Relaxed structures from a DFT study of interstitial Si in SiC (P63mc)

They can include metastable forms and reference structures, such as a clean host or a free molecule. Learned potentials proposed many of the starting structures, and made any amorphous part.

A periodic cell (C80Si81, charge -2), relaxed in DD-r2SCAN (15.1% exact exchange):
161
Lattice="-6.1389 10.6328 0 7.6736 -2.6582 -10.0475 -12.2777 -5.3164 0" pbc="T T T"
Si -1.381 -2.795 -10.002
Si 4.608 -2.65 -10.039
Si 1.583 -2.545 -10.037
Si 3.07 0.042 -10.045
Si 6.087 0.002 -10.042
Si -7.742 2.544 -10.039
Si -2.98 5.329 -10.034
Si 0.028 5.307 -10.043
Si 3.056 5.273 -10.044
Si 0.461 -4.53 -9.525
C -6.154 -5.317 -8.16
C -3.121 -5.288 -8.169
C -4.605 -2.654 -8.163
C 4.619 -2.652 -8.155
C -7.667 -2.646 -8.166
C -9.212 -0.014 -8.161
C -6.128 0.001 -8.163
C -3.071 0.008 -8.164
C -0.006 -0.002 -8.169
C 3.075 0.03 -8.161
C -7.676 2.592 -8.162
C -10.741 2.656 -8.169
C -4.608 2.68 -8.162
C -1.539 2.665 -8.165
C 1.529 2.655 -8.162
C 0.018 5.315 -8.158
C -1.545 -2.65 -8.111
C 1.596 -2.595 -8.116
C -3.023 5.326 -8.139
Si -7.627 4.455 -7.763
C -5.966 5.397 -7.82
Si -4.607 -6.199 -7.534
Si -6.135 -3.54 -7.54
Si -3.074 -3.539 -7.526
Si -7.664 -0.878 -7.537
Si -4.6 -0.887 -7.539
Si -1.551 -0.886 -7.531
Si 1.549 -0.852 -7.522
Si 4.599 -0.88 -7.534
Si -9.207 1.765 -7.532
Si -6.137 1.773 -7.531
Si -3.078 1.774 -7.542
Si -0.013 1.766 -7.547
Si 3.077 1.789 -7.537
Si -1.509 4.434 -7.521
Si 1.539 4.426 -7.533
Si -3.048 7.108 -7.507
Si 0.01 7.09 -7.531
Si 0.024 -3.456 -7.442
Si -4.526 4.424 -7.436
C -9.204 -3.536 -5.65
C -10.739 -0.888 -5.65
C -9.212 1.78 -5.655
C -0.018 1.766 -5.668
C -10.74 4.423 -5.651
C -7.667 4.441 -5.708
C -7.678 -6.202 -5.647
C -6.137 -3.543 -5.649
C -3.068 -3.542 -5.635
C -7.666 -0.881 -5.649
C -4.605 -0.886 -5.647
C -1.546 -0.879 -5.64
C 1.526 -0.869 -5.643
C -12.276 1.77 -5.64
C -6.131 1.779 -5.642
C -3.073 1.768 -5.646
C -4.549 4.408 -5.567
C -1.518 4.43 -5.631
C -6.136 7.147 -5.565
C -3.067 7.089 -5.619
Si 1.516 2.645 -5.056
Si -7.671 2.693 -5.057
Si -6.137 5.322 -5.062
Si -6.127 -5.322 -5.041
Si -7.665 -2.652 -5.014
Si -4.599 -2.66 -5.022
Si -1.542 -2.645 -4.997
Si -12.264 -0.001 -5.012
Si -9.202 0.014 -5.04
Si -6.134 0.009 -5.022
Si -3.075 0 -5.02
Si -0.016 0 -5.028
Si 3.058 0.002 -5.039
Si -13.808 2.661 -5.014
Si -10.739 2.657 -5.018
Si -4.595 2.651 -4.995
Si -1.541 2.654 -5.025
Si -9.183 5.305 -5.049
Si -3.047 5.316 -4.986
Si -4.602 7.993 -4.996
C -9.238 -5.338 -3.178
C -10.79 -2.694 -3.206
C -9.201 0.013 -3.182
C -0.027 -0.015 -3.152
C -7.675 2.667 -3.164
C -12.262 5.304 -3.174
C -7.679 -2.663 -3.119
C -4.603 -2.657 -3.142
C -12.267 -0.005 -3.13
C -6.135 0.005 -3.143
C -3.08 -0.003 -3.133
C -10.74 2.648 -3.135
C -13.805 2.659 -3.132
C -4.609 2.655 -3.122
C -1.553 2.652 -3.145
C -9.209 5.314 -3.148
C -6.14 5.315 -3.149
C -3.056 5.323 -3.113
C -7.686 7.974 -3.12
C -4.602 7.973 -3.124
Si -7.685 -4.489 -2.576
Si -9.283 -1.765 -2.599
Si -10.77 -4.451 -2.543
Si -12.293 -1.783 -2.51
Si -6.125 -1.762 -2.485
Si -3.07 -1.774 -2.494
Si -13.797 0.887 -2.493
Si -10.722 0.871 -2.479
Si -7.67 0.895 -2.53
Si -4.604 0.893 -2.492
Si -1.547 0.882 -2.508
Si -15.35 3.531 -2.502
Si -12.268 3.542 -2.504
Si -9.207 3.543 -2.517
Si -6.148 3.547 -2.517
Si -3.076 3.547 -2.502
Si -10.744 6.205 -2.522
Si -7.676 6.195 -2.515
Si -4.61 6.196 -2.509
Si -6.144 8.851 -2.506
C -9.563 -1.734 -0.838
C -13.884 5.914 -0.776
C -10.806 -4.48 -0.664
C -7.646 0.927 -0.661
C -12.387 -1.775 -0.629
C -5.846 -1.615 -0.65
C -13.797 0.888 -0.613
C -10.696 0.86 -0.598
C -1.546 0.887 -0.619
C -4.554 0.96 -0.612
C -15.38 3.454 -0.623
C -12.262 3.536 -0.615
C -9.217 3.55 -0.625
C -6.153 3.547 -0.622
C -3.09 3.57 -0.618
C -10.756 6.219 -0.626
C -7.681 6.196 -0.62
C -4.62 6.175 -0.619
C -6.129 8.839 -0.618
C -9.139 8.866 -0.608
Si -8.57 -3.202 -0.178
Si -10.883 -2.677 -0.008
Si -15.339 0.011 -0.002
Si -12.253 -0.006 -0.004
Si -10.735 2.625 -0.003
Si -13.805 2.653 0.001
Si -7.688 2.661 -0.013
Si -12.3 5.323 -0.011
Si -9.224 5.315 -0.003
Si -6.151 5.304 0
Si -6.164 10.611 -0.007

A periodic cell (C80Si81, charge +2), relaxed in r2SCAN:
161
Lattice="-6.1557 10.662 0 7.6947 -2.6655 -10.0772 -12.3115 -5.331 0" pbc="T T T"
Si 0.002 -5.326 -10.071
Si -4.615 -2.669 -10.07
Si -1.535 -2.666 -10.071
Si -6.16 -0.003 -10.066
Si -3.075 -0.001 -10.065
Si 0.003 -0.002 -10.072
Si -7.696 2.668 -10.07
Si -4.616 2.667 -10.066
Si -1.534 2.667 -10.066
Si -3.078 5.333 -10.076
C -10.724 2.638 -8.25
C -6.159 -5.271 -8.249
C -3.062 -5.322 -8.207
C -7.702 -2.66 -8.188
C -4.613 -2.657 -8.184
C -1.543 -2.664 -8.186
C 1.526 -2.664 -8.19
C 4.564 -2.693 -8.25
C -9.233 -0.007 -8.188
C -6.156 0 -8.183
C -3.077 0.004 -8.185
C -0.001 0 -8.186
C 3.058 0.011 -8.209
C -7.685 2.667 -8.183
C -4.615 2.663 -8.185
C -1.537 2.667 -8.183
C 1.537 2.666 -8.189
C -6.157 5.332 -8.185
C -3.083 5.323 -8.187
C 0 5.313 -8.209
Si -4.609 -6.213 -7.689
Si 4.602 -0.881 -7.692
Si -0.003 7.097 -7.692
Si -0.009 -3.554 -7.56
Si -6.158 -3.529 -7.583
Si -3.08 -3.55 -7.564
Si -7.696 -0.888 -7.561
Si -4.613 -0.881 -7.557
Si -1.54 -0.888 -7.559
Si 1.532 -0.89 -7.566
Si -9.213 1.766 -7.582
Si -6.15 1.776 -7.558
Si -3.075 1.779 -7.557
Si 0 1.777 -7.56
Si 3.073 1.781 -7.567
Si -7.692 4.442 -7.563
Si -4.622 4.437 -7.56
Si -1.543 4.441 -7.564
Si 1.54 4.44 -7.568
Si -3.104 7.096 -7.585
Si -12.314 3.552 -6.235
C -9.227 -3.56 -5.665
C -3.093 -3.563 -5.665
C -6.158 -3.51 -5.67
C -10.776 -0.878 -5.666
C -7.694 -0.887 -5.665
C -4.613 -0.878 -5.664
C -1.539 -0.891 -5.665
C 1.549 -0.893 -5.666
C -9.199 1.757 -5.671
C -6.15 1.774 -5.665
C -3.074 1.784 -5.665
C 0.001 1.778 -5.666
C -7.71 4.439 -5.663
C -4.629 4.436 -5.666
C -1.539 4.457 -5.665
C -6.17 7.105 -5.666
C -3.122 7.085 -5.673
C -7.679 -6.229 -5.64
C -12.315 1.796 -5.637
C -10.792 4.434 -5.636
Si -1.544 -2.665 -5.042
Si -7.708 -2.644 -5.032
Si -4.604 -2.638 -5.034
Si -9.223 -0.02 -5.032
Si -6.153 0.002 -5.037
Si -3.072 0.008 -5.041
Si -0.003 0.002 -5.042
Si 3.043 0.019 -5.013
Si -7.666 2.665 -5.032
Si -4.615 2.661 -5.042
Si -1.537 2.664 -5.041
Si 1.534 2.664 -5.041
Si -6.159 5.332 -5.038
Si -3.097 5.306 -5.035
Si -0.002 5.294 -5.012
Si -9.202 5.351 -5.009
Si -4.65 7.996 -5.035
Si -6.155 -5.159 -4.906
Si -10.625 2.583 -4.905
Si -1.693 7.909 -4.907
C -10.769 -2.663 -3.158
C -4.618 -2.665 -3.15
C -6.159 -0.002 -3.153
C -3.079 0.001 -3.156
C 0.001 -0.002 -3.157
C -4.62 2.665 -3.159
C -1.538 2.668 -3.156
C -6.157 5.33 -3.154
C -3.082 5.329 -3.151
C -7.699 7.992 -3.159
C -4.62 7.994 -3.151
C -9.23 -5.333 -3.141
C -7.695 -2.664 -3.147
C -12.312 0.004 -3.14
C -9.234 0 -3.148
C -13.865 2.657 -3.094
C -10.762 2.659 -3.093
C -7.694 2.665 -3.148
C -12.312 5.344 -3.094
C -9.236 5.329 -3.137
Si -10.777 -4.437 -2.525
Si -7.712 -4.424 -2.485
Si -12.309 -1.785 -2.523
Si -9.232 -1.776 -2.516
Si -6.155 -1.772 -2.514
Si -3.076 -1.776 -2.528
Si -13.86 0.861 -2.487
Si -10.766 0.864 -2.485
Si -7.691 0.887 -2.513
Si -4.62 0.89 -2.531
Si -1.54 0.888 -2.532
Si -3.084 3.549 -2.529
Si -15.417 3.559 -2.487
Si -12.313 3.553 -2.488
Si -9.207 3.56 -2.484
Si -6.152 3.554 -2.521
Si -10.754 6.238 -2.485
Si -7.687 6.221 -2.516
Si -4.622 6.216 -2.516
Si -6.163 8.881 -2.529
C -10.763 -4.439 -0.639
C -12.301 -1.774 -0.638
C -9.227 -1.773 -0.628
C -6.154 -1.777 -0.622
C -13.851 0.883 -0.609
C -10.772 0.886 -0.609
C -7.697 0.89 -0.623
C -4.626 0.893 -0.642
C -1.539 0.888 -0.638
C -15.394 3.555 -0.609
C -12.312 3.553 -0.614
C -9.231 3.555 -0.608
C -6.161 3.557 -0.63
C -3.087 3.557 -0.642
C -13.851 6.222 -0.609
C -10.769 6.22 -0.609
C -7.694 6.214 -0.627
C -4.618 6.219 -0.625
C -9.234 8.875 -0.641
C -6.157 8.875 -0.642
Si -3.095 -0.008 -0.051
Si 0.013 -0.01 -0.051
Si -10.763 -2.661 -0.022
Si -6.159 0.001 -0.005
Si -4.627 2.669 -0.027
Si -1.54 2.682 -0.049
Si -6.157 5.33 -0.001
Si -3.085 5.328 0
Si -7.696 7.987 -0.025
Si -4.623 7.992 0

A periodic cell (C80Si81), relaxed in r2SCAN:
161
Lattice="-6.1557 10.662 0 7.6947 -2.6655 -10.0772 -12.3115 -5.331 0" pbc="T T T"
Si 0.004 -5.33 -10.071
Si -6.188 -0.018 -10.063
Si -3.072 -0.025 -10.057
Si 0.028 -0.023 -10.05
Si -7.704 2.661 -10.074
Si 1.544 2.661 -10.069
Si -3.077 5.33 -10.068
Si -0.003 5.332 -10.072
Si -4.682 2.633 -9.944
Si -1.474 2.633 -9.944
C -6.156 -5.328 -8.207
C -3.078 -5.325 -8.206
C -7.709 -2.658 -8.215
C -1.525 -2.655 -8.214
C 1.545 -2.668 -8.189
C 4.616 -2.667 -8.196
C -4.618 -2.648 -8.211
C -9.242 -0.001 -8.193
C -6.182 0.006 -8.184
C -3.069 0.006 -8.183
C 0.017 -0.005 -8.164
C 3.081 -0.001 -8.19
C -10.776 2.657 -8.212
C -7.703 2.669 -8.189
C 1.54 2.664 -8.18
C -6.155 5.335 -8.185
C -3.078 5.331 -8.176
C -0.005 5.33 -8.186
C -4.643 2.654 -8.104
C -1.513 2.653 -8.104
Si -4.618 -6.23 -7.592
Si -6.17 -3.54 -7.603
Si -3.066 -3.536 -7.602
Si 0.002 -3.549 -7.56
Si -7.708 -0.891 -7.558
Si -4.626 -0.857 -7.59
Si -1.531 -0.888 -7.553
Si 4.62 -0.888 -7.563
Si -9.241 1.776 -7.565
Si 3.081 1.776 -7.56
Si -7.7 4.448 -7.558
Si 1.536 4.443 -7.553
Si -3.075 7.109 -7.551
Si -0.003 7.109 -7.565
Si 1.552 -0.894 -7.546
Si -6.189 1.773 -7.521
Si -3.078 1.772 -7.521
Si 0.025 1.764 -7.515
Si -1.537 4.45 -7.532
Si -4.624 4.454 -7.531
C -7.679 -6.209 -5.673
C -9.233 -3.552 -5.664
C -6.184 -3.502 -5.736
C -3.051 -3.496 -5.735
C -10.776 -0.888 -5.659
C -7.702 -0.882 -5.663
C -1.535 -0.873 -5.659
C 1.551 -0.886 -5.653
C -4.623 -0.801 -5.724
C -12.321 1.771 -5.675
C -9.233 1.772 -5.675
C -10.773 4.397 -5.722
C -7.714 4.459 -5.668
C -6.154 7.118 -5.664
C -3.074 7.116 -5.658
C -6.179 1.798 -5.642
C -3.078 1.796 -5.642
C 0.01 1.778 -5.635
C -1.544 4.45 -5.648
C -4.627 4.458 -5.645
Si -4.619 -2.567 -5.193
Si -6.1 -5.296 -5.1
Si -7.699 -2.658 -5.054
Si -1.534 -2.652 -5.054
Si -10.776 2.639 -5.066
Si -9.292 5.371 -5.099
Si -9.213 -5.329 -5.039
Si -10.765 -2.664 -5.03
Si -9.234 0.002 -5.039
Si -6.169 0.025 -5.042
Si -3.074 0.023 -5.042
Si 0.011 0.001 -5.029
Si -13.842 2.676 -5.041
Si -7.717 2.686 -5.032
Si -4.629 2.678 -5.029
Si -1.535 2.674 -5.028
Si -6.178 5.342 -5.036
Si -3.083 5.341 -5.03
Si -0.003 5.333 -5.036
Si -4.611 7.999 -5.036
Si -10.774 6.464 -3.556
C -4.617 -2.449 -3.259
C -7.679 -2.671 -3.153
C -9.224 -0.017 -3.151
C -6.164 0.026 -3.154
C -3.067 0.03 -3.154
C -10.773 2.581 -3.194
C -13.849 2.657 -3.153
C -12.327 5.315 -3.155
C -9.22 5.324 -3.158
C -7.706 8.001 -3.153
C -9.215 -5.333 -3.146
C -10.764 -2.669 -3.145
C -12.321 -0.016 -3.149
C 0.007 -0.001 -3.145
C -7.709 2.669 -3.145
C -4.627 2.677 -3.145
C -1.537 2.671 -3.145
C -6.178 5.336 -3.144
C -3.088 5.332 -3.146
C -4.619 7.998 -3.15
Si -10.762 -4.447 -2.521
Si -7.689 -4.438 -2.5
Si -12.31 -1.783 -2.52
Si -9.221 -1.784 -2.521
Si -6.165 -1.739 -2.531
Si -3.067 -1.737 -2.532
Si -10.771 0.848 -2.534
Si -13.856 0.883 -2.524
Si -7.696 0.898 -2.524
Si -4.619 0.9 -2.523
Si -1.532 0.899 -2.523
Si -15.381 3.549 -2.52
Si -12.275 3.492 -2.498
Si -9.276 3.5 -2.495
Si -6.173 3.556 -2.513
Si -3.082 3.556 -2.52
Si -7.7 6.231 -2.499
Si -4.628 6.221 -2.522
Si -6.157 8.883 -2.521
Si -10.775 5.16 -1.85
C -10.771 -4.446 -0.629
C -12.31 -1.781 -0.63
C -9.225 -1.783 -0.629
C -6.147 -1.792 -0.633
C -13.858 0.882 -0.631
C -10.767 0.876 -0.636
C -7.681 0.88 -0.629
C -4.615 0.886 -0.628
C -1.54 0.883 -0.631
C -12.336 3.525 -0.579
C -9.205 3.527 -0.577
C -15.399 3.552 -0.626
C -6.152 3.552 -0.617
C -3.079 3.551 -0.63
C -13.844 6.215 -0.602
C -7.701 6.216 -0.6
C -4.626 6.219 -0.631
C -9.239 8.873 -0.635
C -6.162 8.879 -0.63
C -10.772 6.166 -0.393
Si -10.769 -2.667 -0.011
Si -12.313 -0.001 -0.016
Si -9.222 -0.002 -0.015
Si -6.147 -0.008 -0.002
Si -3.08 -0.004 -0.006
Si -0.002 -0.007 -0.014
Si -4.613 2.663 -0.001
Si -1.54 2.662 -0.012
Si -3.089 5.329 -0.016
Si -4.626 7.994 -0.003

A periodic cell (C80Si81, charge -2), relaxed in r2SCAN:
161
Lattice="-6.1557 10.662 0 7.6947 -2.6655 -10.0772 -12.3115 -5.331 0" pbc="T T T"
Si 4.622 -2.658 -10.068
Si 1.587 -2.553 -10.066
Si 3.078 0.042 -10.074
Si 6.104 0.002 -10.072
Si -7.763 2.552 -10.069
Si -2.989 5.343 -10.064
Si 0.027 5.322 -10.072
Si 3.065 5.288 -10.073
Si -1.392 -2.795 -10.034
Si 0.46 -4.539 -9.553
C -6.17 -5.331 -8.184
C -3.128 -5.303 -8.193
C -7.688 -2.654 -8.191
C -4.617 -2.662 -8.188
C 4.632 -2.66 -8.18
C -9.237 -0.014 -8.186
C -6.145 0.001 -8.187
C -3.079 0.008 -8.188
C -0.006 -0.002 -8.193
C 3.084 0.03 -8.185
C -7.696 2.6 -8.186
C -10.77 2.663 -8.193
C -4.621 2.687 -8.186
C -1.543 2.672 -8.189
C 1.533 2.662 -8.187
C -3.032 5.34 -8.163
C 0.018 5.33 -8.183
C -1.549 -2.658 -8.137
C 1.602 -2.602 -8.139
Si -7.65 4.466 -7.776
C -5.985 5.409 -7.844
Si -4.619 -6.216 -7.557
Si -6.151 -3.55 -7.563
Si -7.685 -0.881 -7.559
Si -4.612 -0.89 -7.562
Si -1.555 -0.889 -7.553
Si 4.612 -0.883 -7.556
Si -9.232 1.769 -7.554
Si -6.154 1.777 -7.553
Si -3.086 1.779 -7.564
Si -0.013 1.771 -7.569
Si 3.086 1.794 -7.559
Si 1.543 4.438 -7.555
Si 0.01 7.11 -7.554
Si -3.082 -3.548 -7.548
Si 0.025 -3.465 -7.465
Si 1.554 -0.854 -7.544
Si -4.539 4.436 -7.459
Si -1.513 4.446 -7.544
Si -3.056 7.128 -7.529
C -7.699 -6.219 -5.664
C -6.154 -3.553 -5.666
C -3.076 -3.552 -5.652
C -9.229 -3.546 -5.667
C -10.768 -0.89 -5.667
C -7.688 -0.884 -5.666
C -4.618 -0.889 -5.664
C -1.55 -0.882 -5.657
C 1.531 -0.871 -5.659
C -12.31 1.775 -5.657
C -9.237 1.785 -5.672
C -6.147 1.784 -5.659
C -3.081 1.773 -5.663
C -0.018 1.771 -5.684
C -10.77 4.435 -5.668
C -7.689 4.453 -5.723
C -4.562 4.421 -5.584
C -1.522 4.442 -5.649
C -3.075 7.108 -5.636
C -6.153 7.166 -5.582
Si -6.144 -5.336 -5.056
Si -9.227 0.014 -5.055
Si 3.066 0.003 -5.053
Si -7.692 2.7 -5.071
Si 1.52 2.652 -5.07
Si -9.209 5.32 -5.063
Si -6.153 5.337 -5.075
Si -7.686 -2.659 -5.03
Si -4.611 -2.667 -5.037
Si -1.545 -2.652 -5.012
Si -12.298 -0.001 -5.027
Si -6.151 0.009 -5.037
Si -3.083 0 -5.035
Si -0.016 0 -5.043
Si -13.846 2.668 -5.029
Si -10.768 2.664 -5.032
Si -4.607 2.658 -5.01
Si -1.545 2.662 -5.04
Si -3.055 5.33 -5.001
Si -4.614 8.015 -5.01
C -9.263 -5.353 -3.187
C -10.819 -2.701 -3.214
C -4.615 -2.664 -3.152
C -9.226 0.014 -3.191
C -6.151 0.004 -3.153
C -0.027 -0.016 -3.162
C -7.696 2.674 -3.173
C -1.557 2.659 -3.154
C -12.296 5.319 -3.183
C -9.234 5.328 -3.157
C -6.157 5.329 -3.158
C -7.701 -2.67 -3.129
C -12.301 -0.005 -3.14
C -3.089 -0.003 -3.142
C -13.843 2.666 -3.142
C -10.77 2.655 -3.144
C -4.621 2.662 -3.132
C -3.064 5.338 -3.122
C -7.707 7.995 -3.129
C -4.615 7.994 -3.133
Si -10.8 -4.463 -2.551
Si -7.706 -4.501 -2.582
Si -9.308 -1.77 -2.607
Si -12.326 -1.788 -2.518
Si -6.142 -1.768 -2.494
Si -3.078 -1.779 -2.502
Si -13.835 0.89 -2.501
Si -10.752 0.873 -2.488
Si -7.691 0.898 -2.538
Si -4.617 0.895 -2.5
Si -1.551 0.884 -2.516
Si -15.392 3.541 -2.509
Si -12.301 3.552 -2.512
Si -9.233 3.553 -2.524
Si -6.165 3.556 -2.523
Si -3.085 3.556 -2.509
Si -10.774 6.222 -2.529
Si -7.696 6.212 -2.522
Si -4.622 6.213 -2.516
Si -6.161 8.875 -2.514
C -9.587 -1.737 -0.839
C -13.919 5.933 -0.777
C -10.836 -4.492 -0.667
C -5.865 -1.623 -0.654
C -7.668 0.929 -0.663
C -12.419 -1.78 -0.631
C -13.835 0.891 -0.615
C -10.727 0.863 -0.601
C -1.55 0.89 -0.621
C -4.567 0.961 -0.614
C -15.422 3.465 -0.624
C -12.296 3.546 -0.617
C -9.242 3.559 -0.626
C -6.17 3.556 -0.624
C -3.098 3.579 -0.621
C -10.785 6.236 -0.628
C -7.702 6.213 -0.622
C -4.633 6.193 -0.621
C -9.165 8.89 -0.61
C -6.146 8.864 -0.62
Si -8.596 -3.212 -0.173
Si -10.912 -2.685 -0.007
Si -15.381 0.011 -0.002
Si -12.288 -0.006 -0.003
Si -10.765 2.634 -0.003
Si -13.843 2.66 0.001
Si -7.709 2.668 -0.012
Si -12.333 5.337 -0.01
Si -9.249 5.33 -0.003
Si -6.167 5.319 0
Si -6.182 10.64 -0.007
